Relaxed surfaces of TaAl2 (I41/amd)

Miller indices refer to the conventional cell with roughly a = 3.9 Å, c = 25.2 Å. A slab's termination, or an adsorbate's site, needn't be the most stable one. Unless it was free, the lattice is the bulk crystal's, which may come from another functional.

A (116) slab (32 Al and 16 Ta atoms), relaxed in r2SCAN:
48
Lattice="5.566 0 0 0 14.9015 0 0 0 22.0167" pbc="T T F"
Al 4.175 2.606 7.34
Al 5.537 5.103 7.319
Al 2.754 5.151 7.314
Al 2.783 10.057 7.34
Al 1.421 12.554 7.319
Al 4.203 12.602 7.314
Al 0.047 0.261 7.389
Al 1.345 7.711 7.389
Ta 2.824 0.099 7.7
Ta 4.134 7.55 7.7
Ta 1.427 2.733 7.77
Ta 5.531 10.184 7.77
Al 2.801 3.607 9.847
Al 5.565 3.588 9.82
Ta 1.333 5.985 9.763
Al 1.393 11.039 9.82
Al 4.157 11.058 9.847
Ta 0.058 13.436 9.763
Al 1.403 1.014 9.858
Ta 4.192 1.168 9.903
Al 4.153 6.065 9.909
Al 5.555 8.465 9.858
Ta 2.765 8.619 9.903
Al 2.804 13.516 9.909
Ta 4.192 4.378 12.114
Al 2.804 6.931 12.107
Ta 2.765 11.829 12.114
Al 4.153 14.382 12.107
Al 2.801 1.939 12.17
Al 5.565 1.957 12.196
Al 1.403 4.531 12.159
Al 1.393 9.408 12.196
Al 4.157 9.389 12.17
Al 5.555 11.982 12.159
Ta 0.058 7.012 12.254
Ta 1.333 14.462 12.254
Ta 1.427 2.813 14.246
Ta 5.531 10.264 14.246
Ta 2.824 5.447 14.316
Ta 4.134 12.898 14.316
Al 0.047 5.285 14.628
Al 1.345 12.736 14.628
Al 2.754 0.395 14.703
Al 5.537 0.443 14.697
Al 4.175 2.94 14.677
Al 4.203 7.846 14.703
Al 1.421 7.894 14.697
Al 2.783 10.391 14.677

A (116) slab with H added as an adsorbate (32 Al, 1 H and 16 Ta atoms), relaxed in r2SCAN with the first 24 atoms held:
49
Lattice="5.566 0 0 0 14.9015 0 0 0 22.0167" pbc="T T F"
Al 0.047 0.261 6.139
Al 4.175 2.606 6.09
Al 5.537 5.103 6.069
Al 2.754 5.151 6.064
Al 1.345 7.711 6.139
Al 2.783 10.057 6.09
Al 1.421 12.554 6.069
Al 4.203 12.602 6.064
Ta 2.824 0.099 6.45
Ta 1.427 2.733 6.52
Ta 4.134 7.55 6.45
Ta 5.531 10.184 6.52
Ta 1.333 5.985 8.513
Ta 0.058 13.436 8.513
Al 1.403 1.014 8.608
Al 2.801 3.607 8.597
Al 5.565 3.588 8.57
Al 5.555 8.465 8.608
Al 1.393 11.039 8.57
Al 4.157 11.058 8.597
Ta 4.192 1.168 8.653
Al 4.153 6.065 8.659
Ta 2.765 8.619 8.653
Al 2.804 13.516 8.659
Al 2.799 1.936 10.913
Al 5.56 1.958 10.934
Ta 4.198 4.379 10.856
Al 1.404 4.533 10.9
Al 2.793 6.924 10.857
Al 1.389 9.413 10.948
Al 4.15 9.389 10.921
Ta 2.763 11.831 10.86
Al 5.555 11.987 10.912
Al 4.154 14.388 10.859
Ta 0.045 7.016 11.032
Ta 1.334 14.474 11.015
Ta 1.437 2.812 13.006
Ta 5.521 10.259 13.003
Ta 2.791 5.451 13.092
Ta 4.131 12.904 13.067
Al 5.52 5.33 13.312
Al 4.198 2.923 13.397
Al 2.776 10.401 13.428
Al 1.339 12.739 13.375
Al 2.759 0.4 13.461
Al 5.541 0.44 13.455
Al 1.403 7.91 13.47
Al 4.18 7.865 13.477
H 1.524 4.411 14.144

A (116) slab with H added as an adsorbate (32 Al, 1 H and 16 Ta atoms), relaxed in r2SCAN with the first 24 atoms held:
49
Lattice="5.566 0 0 0 14.9015 0 0 0 22.0167" pbc="T T F"
Al 0.047 0.261 6.139
Al 4.175 2.606 6.09
Al 5.537 5.103 6.069
Al 2.754 5.151 6.064
Al 1.345 7.711 6.139
Al 2.783 10.057 6.09
Al 1.421 12.554 6.069
Al 4.203 12.602 6.064
Ta 2.824 0.099 6.45
Ta 1.427 2.733 6.52
Ta 4.134 7.55 6.45
Ta 5.531 10.184 6.52
Ta 1.333 5.985 8.513
Ta 0.058 13.436 8.513
Al 1.403 1.014 8.608
Al 2.801 3.607 8.597
Al 5.565 3.588 8.57
Al 5.555 8.465 8.608
Al 1.393 11.039 8.57
Al 4.157 11.058 8.597
Ta 4.192 1.168 8.653
Al 4.153 6.065 8.659
Ta 2.765 8.619 8.653
Al 2.804 13.516 8.659
Al 2.806 1.937 10.914
Al 0.009 1.955 10.935
Ta 4.209 4.378 10.883
Al 1.418 4.532 10.893
Al 2.785 6.925 10.863
Al 4.158 9.398 10.902
Ta 2.759 11.834 10.859
Al 5.551 11.986 10.908
Al 4.158 14.387 10.857
Al 1.389 9.409 10.957
Ta 1.339 14.463 11.006
Ta 0.033 7.015 11.055
Ta 1.434 2.82 12.987
Ta 5.509 10.278 13.005
Ta 2.849 5.475 13.111
Ta 4.128 12.902 13.065
Al 0.09 5.234 13.301
Al 5.54 0.431 13.448
Al 4.177 2.893 13.4
Al 4.145 7.937 13.387
Al 2.761 10.414 13.43
Al 1.334 12.749 13.378
Al 2.755 0.396 13.451
Al 1.378 7.903 13.471
H 4.238 5.724 14.37
